Relaxed structures from a DFT study of SiH2(NHtBu)2 adsorbed on bare W(110)

They can include metastable forms and reference structures, such as a clean host or a free molecule. Learned potentials proposed many of the starting structures, and made any amorphous part.

A slab (C8H22N2SiW84), relaxed in r2SCAN+rVV10 with the first 42 atoms held:
117
Lattice="12.9382 0 0 -5.9863 11.47 0 0 0 31" pbc="T T F"
W 3.862 0.273 5
W 11.586 0.819 5
W 6.373 1.365 5
W 1.159 1.912 5
W 8.883 2.458 5
W 3.669 3.004 5
W -1.545 3.55 5
W 6.179 4.096 5
W 0.966 4.643 5
W 8.69 5.189 5
W 3.476 5.735 5
W -1.738 6.281 5
W 5.986 6.827 5
W 0.772 7.374 5
W 8.497 7.92 5
W 3.283 8.466 5
W -1.931 9.012 5
W 5.793 9.558 5
W 0.579 10.104 5
W -4.635 10.651 5
W 3.09 11.197 5
W 0 0 7.235
W 7.724 0.546 7.235
W 2.51 1.092 7.235
W 10.235 1.639 7.235
W 5.021 2.185 7.235
W -0.193 2.731 7.235
W 7.531 3.277 7.235
W 2.317 3.823 7.235
W 10.042 4.37 7.235
W 4.828 4.916 7.235
W -0.386 5.462 7.235
W 7.338 6.008 7.235
W 2.124 6.554 7.235
W -3.09 7.101 7.235
W 4.635 7.647 7.235
W -0.579 8.193 7.235
W 7.145 8.739 7.235
W 1.931 9.285 7.235
W -3.283 9.832 7.235
W 4.441 10.378 7.235
W -0.772 10.924 7.235
W -1.522 3.538 9.438
W 5.963 6.84 9.438
W 3.864 0.271 9.47
W 11.583 0.815 9.473
W 6.382 1.379 9.484
W 1.161 1.911 9.477
W 8.884 2.466 9.484
W 3.671 3.001 9.473
W 6.187 4.099 9.485
W 0.967 4.649 9.472
W 8.69 5.189 9.457
W 3.474 5.729 9.472
W -1.745 6.279 9.485
W 0.77 7.377 9.474
W 8.496 7.912 9.484
W 3.28 8.467 9.477
W -1.94 8.999 9.484
W 5.797 9.563 9.473
W 0.577 10.106 9.471
W -4.632 10.651 9.475
W 3.087 11.197 9.475
W 2.51 1.095 11.642
W 10.241 1.605 11.628
W 5.011 2.192 11.643
W -0.178 2.723 11.606
W 2.321 3.821 11.648
W 10.079 4.349 11.615
W 4.794 4.902 11.63
W -0.353 5.475 11.63
W 7.3 6.029 11.613
W 2.12 6.556 11.648
W 4.619 7.654 11.606
W -0.569 8.186 11.643
W 7.139 8.773 11.629
W 1.931 9.283 11.641
W -3.291 9.837 11.649
W 4.437 10.379 11.646
W -0.773 10.924 11.621
W -5.982 11.468 11.646
W 7.733 0.541 11.65
W 7.512 3.236 11.768
W -3.071 7.142 11.768
H 10.111 4.283 13.43
H 7.268 6.099 13.427
Si 8.688 5.189 13.508
N 7.749 3.812 14.189
N -3.314 6.569 14.188
H 7.864 1.005 14.259
H 6.778 4.103 14.299
H -2.344 6.28 14.305
H -3.371 9.376 14.261
H 7.397 8.177 14.532
H 10.002 2.253 14.579
H 6.326 1.645 14.866
H -1.861 8.701 14.899
C 7.388 1.532 15.095
C -2.925 8.837 15.106
C 8.06 2.881 15.327
C -3.632 7.503 15.322
C 7.808 7.732 15.443
C 9.561 2.686 15.481
H 7.265 6.804 15.643
H 10.076 3.626 15.695
H 7.492 0.903 15.982
H -3.033 9.467 15.992
H 9.75 2.001 16.309
H 7.616 8.421 16.267
H 6.386 3.604 16.507
H -2.003 6.738 16.538
C 7.472 3.511 16.593
C -3.088 6.859 16.6
H 7.887 4.504 16.768
H 9.406 5.877 16.765
H 7.689 2.891 17.465
H -3.308 7.484 17.468

A slab (C8H22N2SiW84), relaxed in r2SCAN+rVV10 with the first 42 atoms held:
117
Lattice="12.9382 0 0 -5.9863 11.47 0 0 0 31" pbc="T T F"
W 3.862 0.273 5
W 11.586 0.819 5
W 6.373 1.365 5
W 1.159 1.912 5
W 8.883 2.458 5
W 3.669 3.004 5
W -1.545 3.55 5
W 6.179 4.096 5
W 0.966 4.643 5
W 8.69 5.189 5
W 3.476 5.735 5
W -1.738 6.281 5
W 5.986 6.827 5
W 0.772 7.374 5
W 8.497 7.92 5
W 3.283 8.466 5
W -1.931 9.012 5
W 5.793 9.558 5
W 0.579 10.104 5
W -4.635 10.651 5
W 3.09 11.197 5
W 0 0 7.235
W 7.724 0.546 7.235
W 2.51 1.092 7.235
W 10.235 1.639 7.235
W 5.021 2.185 7.235
W -0.193 2.731 7.235
W 7.531 3.277 7.235
W 2.317 3.823 7.235
W 10.042 4.37 7.235
W 4.828 4.916 7.235
W -0.386 5.462 7.235
W 7.338 6.008 7.235
W 2.124 6.554 7.235
W -3.09 7.101 7.235
W 4.635 7.647 7.235
W -0.579 8.193 7.235
W 7.145 8.739 7.235
W 1.931 9.285 7.235
W -3.283 9.832 7.235
W 4.441 10.378 7.235
W -0.772 10.924 7.235
W 8.9 2.452 9.448
W 3.462 5.746 9.45
W 3.871 0.286 9.48
W 11.587 0.821 9.477
W 6.378 1.374 9.484
W 1.16 1.908 9.473
W 3.675 3.012 9.482
W -1.544 3.557 9.472
W 6.171 4.087 9.464
W 0.966 4.637 9.474
W 8.683 5.186 9.48
W -1.738 6.283 9.473
W 5.984 6.819 9.479
W 0.772 7.373 9.477
W 8.494 7.916 9.471
W 3.286 8.469 9.474
W -1.933 9.012 9.47
W 5.792 9.562 9.474
W 0.577 10.103 9.473
W -4.636 10.649 9.47
W 3.085 11.196 9.474
W 12.934 0.002 11.645
W 7.73 0.522 11.623
W 2.491 1.093 11.631
W 10.246 1.637 11.615
W -0.194 2.73 11.646
W 2.291 3.813 11.623
W 10.065 4.384 11.635
W -0.386 5.465 11.645
W 2.117 6.559 11.618
W -3.084 7.099 11.638
W 4.633 7.673 11.633
W -0.576 8.186 11.64
W 7.137 8.745 11.64
W 1.931 9.28 11.64
W -3.292 9.83 11.621
W 4.447 10.379 11.643
W -0.773 10.908 11.646
W 7.557 3.281 11.66
W 4.815 4.933 11.67
W 7.352 6.035 11.662
W 5.004 2.131 11.76
H 7.561 3.112 13.457
H 4.672 4.848 13.481
Si 6.119 3.991 13.638
N 5.165 2.486 14.058
H -0.833 11.101 14.073
H 7.356 0.784 14.25
H 4.196 2.758 14.224
H 6.616 7.58 14.455
H 3.678 0.37 14.732
C 4.738 0.195 14.924
H 7.841 4.796 14.941
N 6.833 4.902 14.917
H 4.477 6.424 14.95
C 5.504 1.493 15.145
C 6.995 1.196 15.201
H 7.585 2.081 15.44
H 8.08 7.24 15.387
C 6.99 7.295 15.444
H -1.148 11.015 15.796
C 6.395 5.948 15.864
C 4.874 6.051 15.896
H 7.178 0.44 15.967
H 4.411 5.085 16.111
H 6.721 8.081 16.154
C 5.055 2.113 16.47
H 3.976 2.293 16.468
H 5.569 3.06 16.633
H 4.576 6.749 16.681
H 8.011 5.47 17.233
H 5.284 1.444 17.302
C 6.925 5.589 17.257
H 6.487 4.658 17.621
H 6.688 6.381 17.97

A slab (C8H22N2SiW84), relaxed in r2SCAN+rVV10 with the first 42 atoms held:
117
Lattice="12.9382 0 0 -5.9863 11.47 0 0 0 31" pbc="T T F"
W 3.862 0.273 5
W 11.586 0.819 5
W 6.373 1.365 5
W 1.159 1.912 5
W 8.883 2.458 5
W 3.669 3.004 5
W -1.545 3.55 5
W 6.179 4.096 5
W 0.966 4.643 5
W 8.69 5.189 5
W 3.476 5.735 5
W -1.738 6.281 5
W 5.986 6.827 5
W 0.772 7.374 5
W 8.497 7.92 5
W 3.283 8.466 5
W -1.931 9.012 5
W 5.793 9.558 5
W 0.579 10.104 5
W -4.635 10.651 5
W 3.09 11.197 5
W 0 0 7.235
W 7.724 0.546 7.235
W 2.51 1.092 7.235
W 10.235 1.639 7.235
W 5.021 2.185 7.235
W -0.193 2.731 7.235
W 7.531 3.277 7.235
W 2.317 3.823 7.235
W 10.042 4.37 7.235
W 4.828 4.916 7.235
W -0.386 5.462 7.235
W 7.338 6.008 7.235
W 2.124 6.554 7.235
W -3.09 7.101 7.235
W 4.635 7.647 7.235
W -0.579 8.193 7.235
W 7.145 8.739 7.235
W 1.931 9.285 7.235
W -3.283 9.832 7.235
W 4.441 10.378 7.235
W -0.772 10.924 7.235
W 6.39 1.36 9.448
W 3.867 0.282 9.483
W 11.588 0.816 9.473
W 1.165 1.919 9.482
W 8.884 2.464 9.472
W 3.661 2.994 9.464
W -1.544 3.545 9.474
W 6.173 4.094 9.48
W 0.952 4.654 9.45
W 8.69 5.191 9.473
W 3.474 5.726 9.479
W -1.738 6.281 9.477
W 5.984 6.824 9.471
W 0.775 7.376 9.474
W 8.495 7.919 9.47
W 3.282 8.469 9.474
W -1.934 9.011 9.473
W 5.792 9.556 9.47
W 0.575 10.103 9.474
W -4.626 10.663 9.48
W 3.09 11.198 9.477
W 12.918 0 11.631
W 7.735 0.545 11.615
W 10.234 1.638 11.646
W -0.22 2.721 11.622
W 7.554 3.292 11.635
W 10.042 4.372 11.645
W -0.393 5.467 11.618
W 7.344 6.006 11.638
W 2.123 6.58 11.634
W -3.087 7.093 11.64
W 4.627 7.652 11.64
W -0.579 8.188 11.64
W 7.136 8.737 11.62
W 1.937 9.286 11.643
W -3.284 9.815 11.646
W 4.437 10.38 11.644
W -0.767 10.9 11.622
W 5.046 2.188 11.661
W 2.305 3.841 11.672
W 4.841 4.943 11.662
W 2.493 1.039 11.759
H 5.049 2.014 13.457
H 2.16 3.752 13.483
Si 3.608 2.894 13.64
N 2.651 1.388 14.056
H -3.327 10.002 14.059
H 1.682 1.66 14.219
H -1.136 11.166 14.256
H 4.112 6.473 14.474
H -4.815 10.729 14.709
H 5.33 3.688 14.947
N 4.321 3.793 14.927
C -3.755 10.561 14.909
H 1.97 5.322 14.965
C 2.988 0.392 15.14
C 4.48 0.102 15.205
H 5.576 6.125 15.404
H 5.063 0.99 15.452
C 4.485 6.184 15.462
H -3.658 9.907 15.778
C 3.886 4.837 15.877
C 2.366 4.945 15.91
H -1.325 10.816 15.971
H 1.899 3.98 16.122
H 4.219 6.968 16.175
C 2.526 1.004 16.465
H 1.446 1.181 16.455
H 3.035 1.951 16.638
H 2.07 5.641 16.696
H 5.501 4.352 17.245
H 2.749 0.332 17.295
C 4.415 4.47 17.268
H 3.978 3.537 17.625
H 4.177 5.258 17.986

The free adsorbate (C8H22N2Si), relaxed in r2SCAN+rVV10:
33
C8H22N2Si
Si -0.275 0.005 -1.685
H 0.564 -0.751 -2.656
H -1.407 0.669 -2.379
C -1.257 -2.155 1.582
C -0.624 -2.173 0.19
C -1.027 -3.458 -0.541
C 0.897 -2.119 0.319
N -1.095 -1.001 -0.559
H -0.951 -3.027 2.164
H -0.964 -1.254 2.123
H -2.347 -2.167 1.507
H -0.583 -3.481 -1.538
H -0.701 -4.346 0.006
H -2.113 -3.509 -0.652
H 1.251 -2.982 0.884
H 1.213 -1.212 0.836
H 1.376 -2.144 -0.662
H -2.104 -0.985 -0.63
C 1.581 3.365 -0.412
C 0.648 2.205 -0.065
C -0.802 2.681 -0.117
C 0.965 1.695 1.346
N 0.842 1.14 -1.057
H 2.623 3.037 -0.396
H 1.358 3.747 -1.41
H 1.476 4.179 0.308
H -1.053 3.053 -1.112
H -1.489 1.87 0.134
H -0.956 3.485 0.604
H 1.99 1.32 1.396
H 0.289 0.88 1.609
H 0.856 2.49 2.087
H 1.819 0.943 -1.224

A slab (C8H22N2SiW84), relaxed in rev-vdW-DF2 with the first 42 atoms held:
117
Lattice="12.9809 0 0 -6.0061 11.5079 0 0 0 31.1023" pbc="T T F"
W 3.875 0.274 5.016
W 11.624 0.822 5.016
W 6.394 1.369 5.016
W 1.163 1.918 5.016
W 8.912 2.466 5.016
W 3.681 3.014 5.016
W -1.55 3.562 5.016
W 6.199 4.109 5.016
W 0.969 4.658 5.016
W 8.719 5.206 5.016
W 3.487 5.754 5.016
W -1.744 6.302 5.016
W 6.006 6.849 5.016
W 0.774 7.398 5.016
W 8.525 7.946 5.016
W 3.294 8.494 5.016
W -1.937 9.042 5.016
W 5.812 9.589 5.016
W 0.581 10.137 5.016
W -4.65 10.686 5.016
W 3.1 11.234 5.016
W 0 0 7.259
W 7.75 0.548 7.259
W 2.518 1.096 7.259
W 10.269 1.644 7.259
W 5.038 2.192 7.259
W -0.194 2.74 7.259
W 7.556 3.288 7.259
W 2.325 3.836 7.259
W 10.075 4.384 7.259
W 4.844 4.932 7.259
W -0.387 5.48 7.259
W 7.362 6.028 7.259
W 2.131 6.576 7.259
W -3.1 7.124 7.259
W 4.65 7.672 7.259
W -0.581 8.22 7.259
W 7.169 8.768 7.259
W 1.937 9.316 7.259
W -3.294 9.864 7.259
W 4.456 10.412 7.259
W -0.775 10.96 7.259
W 3.878 0.273 9.499
W 11.621 0.818 9.502
W 6.403 1.384 9.514
W 1.165 1.917 9.505
W 8.913 2.476 9.514
W 3.684 3.011 9.503
W -1.527 3.55 9.466
W 6.208 4.113 9.517
W 0.97 4.664 9.501
W 8.719 5.206 9.488
W 3.486 5.748 9.501
W -1.752 6.299 9.517
W 5.983 6.863 9.466
W 0.772 7.401 9.503
W 8.524 7.937 9.515
W 3.291 8.495 9.505
W -1.947 9.027 9.514
W 5.816 9.594 9.503
W 0.578 10.14 9.499
W -4.647 10.686 9.503
W 3.097 11.234 9.504
W -0.178 2.732 11.645
W 7.322 6.051 11.649
W 4.634 7.68 11.643
W 0.004 0 11.681
W 7.76 0.541 11.682
W 2.517 1.099 11.677
W 10.279 1.608 11.662
W 5.025 2.2 11.678
W 2.327 3.834 11.682
W 10.114 4.361 11.65
W 4.808 4.922 11.666
W -0.353 5.49 11.667
W 2.128 6.578 11.682
W -0.57 8.211 11.679
W 7.16 8.804 11.665
W 1.939 9.312 11.676
W -3.304 9.871 11.68
W 4.453 10.412 11.681
W -0.775 10.96 11.656
W 7.533 3.241 11.797
W -3.077 7.173 11.802
H 10.141 4.286 13.48
H 7.289 6.127 13.478
Si 8.714 5.205 13.552
N 7.758 3.812 14.219
N -3.311 6.596 14.224
H 7.87 0.999 14.271
H 6.779 4.112 14.32
H -2.334 6.29 14.337
H -3.194 9.399 14.317
H 7.517 8.315 14.511
H 10.017 2.248 14.633
H 6.318 1.627 14.892
H -1.751 8.634 15.028
C 7.389 1.52 15.121
C -2.823 8.83 15.188
C 8.056 2.875 15.364
C -3.614 7.532 15.366
C 7.875 7.845 15.443
C 9.561 2.681 15.537
H 7.269 6.943 15.625
H 10.077 3.629 15.761
H 7.5 0.877 16.008
H -2.937 9.468 16.078
H 7.692 8.55 16.266
H 9.744 1.99 16.372
H 6.351 3.594 16.523
C 7.444 3.499 16.629
H -2.061 6.65 16.624
C -3.145 6.845 16.658
H 7.857 4.499 16.821
H 9.319 5.887 16.808
H 7.646 2.869 17.507
H -3.348 7.483 17.53

A slab (C8H22N2SiW84), relaxed in vdW-DF2 with the first 42 atoms held:
117
Lattice="13.2824 0 0 -6.1456 11.7751 0 0 0 31.8246" pbc="T T F"
W 3.965 0.28 5.133
W 11.894 0.841 5.133
W 6.543 1.401 5.133
W 1.19 1.963 5.133
W 9.119 2.523 5.133
W 3.767 3.084 5.133
W -1.586 3.644 5.133
W 6.343 4.205 5.133
W 0.992 4.766 5.133
W 8.921 5.327 5.133
W 3.568 5.888 5.133
W -1.784 6.448 5.133
W 6.145 7.009 5.133
W 0.792 7.57 5.133
W 8.723 8.131 5.133
W 3.37 8.691 5.133
W -1.982 9.252 5.133
W 5.947 9.812 5.133
W 0.594 10.373 5.133
W -4.758 10.934 5.133
W 3.172 11.495 5.133
W 0 0 7.427
W 7.929 0.56 7.427
W 2.577 1.121 7.427
W 10.507 1.683 7.427
W 5.155 2.243 7.427
W -0.198 2.804 7.427
W 7.731 3.364 7.427
W 2.379 3.925 7.427
W 10.309 4.486 7.427
W 4.956 5.047 7.427
W -0.396 5.607 7.427
W 7.533 6.168 7.427
W 2.181 6.728 7.427
W -3.172 7.29 7.427
W 4.758 7.85 7.427
W -0.594 8.411 7.427
W 7.335 8.972 7.427
W 1.982 9.532 7.427
W -3.37 10.094 7.427
W 4.559 10.654 7.427
W -0.792 11.215 7.427
W 3.968 0.282 9.722
W 11.892 0.839 9.726
W 6.544 1.404 9.721
W 1.189 1.964 9.731
W 9.124 2.535 9.731
W 3.766 3.082 9.726
W -1.575 3.636 9.705
W 6.352 4.213 9.734
W 0.99 4.772 9.727
W 8.929 5.339 9.731
W 3.569 5.883 9.725
W -1.795 6.439 9.746
W 6.132 7.012 9.706
W 0.792 7.573 9.725
W 8.717 8.116 9.744
W 3.371 8.69 9.731
W -1.992 9.237 9.731
W 5.952 9.813 9.727
W 0.595 10.375 9.723
W -4.755 10.936 9.723
W 3.172 11.492 9.726
W 0 0.008 11.948
W 7.937 0.552 11.944
W 10.513 1.66 11.937
W 5.145 2.244 11.947
W -0.19 2.799 11.933
W 7.707 3.326 11.947
W 4.938 5.038 11.943
W -0.368 5.61 11.93
W 4.749 7.853 11.931
W -0.57 8.412 11.941
W 7.323 8.995 11.926
W -3.375 10.116 11.938
W -0.787 11.216 11.932
W 2.571 1.131 11.954
W 2.378 3.921 11.954
W 10.317 4.464 12.006
W 7.514 6.158 12.008
W 2.184 6.732 11.952
W 1.991 9.529 11.957
W 4.553 10.65 11.953
W -3.138 7.365 12.072
H 10.4 4.529 13.864
H 7.567 6.307 13.854
Si 8.994 5.43 14.065
N -3.29 6.929 14.496
H -2.32 6.634 14.623
H -3.026 9.765 14.614
H 7.894 8.774 14.789
H 8.524 1.799 14.923
H -1.649 8.927 15.339
N 8.281 4.528 15.38
H 7.272 4.648 15.419
H 10.678 3.013 15.465
C -2.705 9.177 15.478
C -3.57 7.912 15.655
C 8.224 8.303 15.719
H 7.037 2.143 15.816
C 8.127 2.089 15.898
H 7.582 7.444 15.92
C 8.714 3.455 16.341
C 10.254 3.353 16.411
H -2.796 9.814 16.362
H 8.081 9.029 16.524
H 8.378 1.306 16.619
H 10.711 4.309 16.673
H -2.099 6.928 16.948
C -3.154 7.216 16.975
H 9.527 6.327 17.15
H 10.531 2.627 17.179
C 8.144 3.807 17.741
H 7.056 3.914 17.694
H -3.294 7.898 17.817
H 8.562 4.742 18.118
H 8.374 3.014 18.457
